Relaxed surfaces of Ru7IrO16 (Immm)

Miller indices refer to the conventional cell with roughly a = 6.4 Å, b = 6.4 Å, c = 12.6 Å. A slab's termination, or an adsorbate's site, needn't be the most stable one. Unless it was free, the lattice is the bulk crystal's, which may come from another functional.

A (100) slab with S added as an adsorbate (Ir3O48Ru21S, net moment 7.6 μB), relaxed in r2SCAN with the first 44 atoms held:
73
Lattice="6.3528 0 0 0 12.4801 0 0 0 23.2579" pbc="T T F"
O 0 0 6.016
O 0 3.118 6.011
O 0 6.24 6.019
O 0 9.362 6.011
Ru 0 1.559 7.124
O 1.966 1.574 7.139
O 4.386 1.574 7.139
Ru 0 4.675 7.118
O 1.962 4.679 7.127
O 4.391 4.679 7.127
Ru 0 7.805 7.118
O 1.962 7.801 7.127
O 4.391 7.801 7.127
Ru 0 10.921 7.124
O 1.966 10.906 7.139
O 4.386 10.906 7.139
Ir 3.176 0 7.25
Ru 3.176 3.128 7.297
Ru 3.176 6.24 7.301
Ru 3.176 9.352 7.297
O 0 0 8.446
O 0 3.118 8.439
O 0 6.24 8.433
O 0 9.362 8.439
O 3.176 0 9.159
O 3.176 3.118 9.15
O 3.176 6.24 9.151
O 3.176 9.362 9.15
Ru 0 0 10.379
O 1.237 1.559 10.379
Ru 3.176 1.562 10.379
O 5.116 1.559 10.379
Ru 0 3.115 10.379
O 1.229 4.675 10.379
Ru 3.176 4.683 10.379
O 5.124 4.675 10.379
Ir 0 6.24 10.379
O 1.229 7.805 10.379
Ru 3.176 7.797 10.379
O 5.124 7.805 10.379
Ru 0 9.365 10.379
O 1.237 10.921 10.379
Ru 3.176 10.918 10.379
O 5.116 10.921 10.379
O 3.262 0 11.602
O 3.198 3.121 11.599
O 3.173 6.24 11.61
O 3.198 9.359 11.599
O 6.286 0 12.318
O 6.267 3.134 12.323
O 6.312 6.24 12.32
O 6.267 9.346 12.323
O 1.879 1.618 13.425
O 1.879 10.862 13.425
Ru 3.135 3.125 13.452
Ru 3.146 6.24 13.455
Ru 3.135 9.355 13.452
Ir 3.044 0 13.649
Ru 6.305 1.591 13.575
O 1.93 4.684 13.6
O 1.93 7.796 13.6
Ru 6.305 10.889 13.575
O 4.324 1.557 13.735
O 4.35 4.682 13.683
Ru 6.318 4.694 13.666
O 4.35 7.798 13.683
Ru 6.318 7.787 13.666
O 4.324 10.923 13.735
O 0 3.17 14.734
O 0 9.31 14.734
O 6.351 6.24 14.788
O 0.408 0 14.909
S 1.919 0 15.635
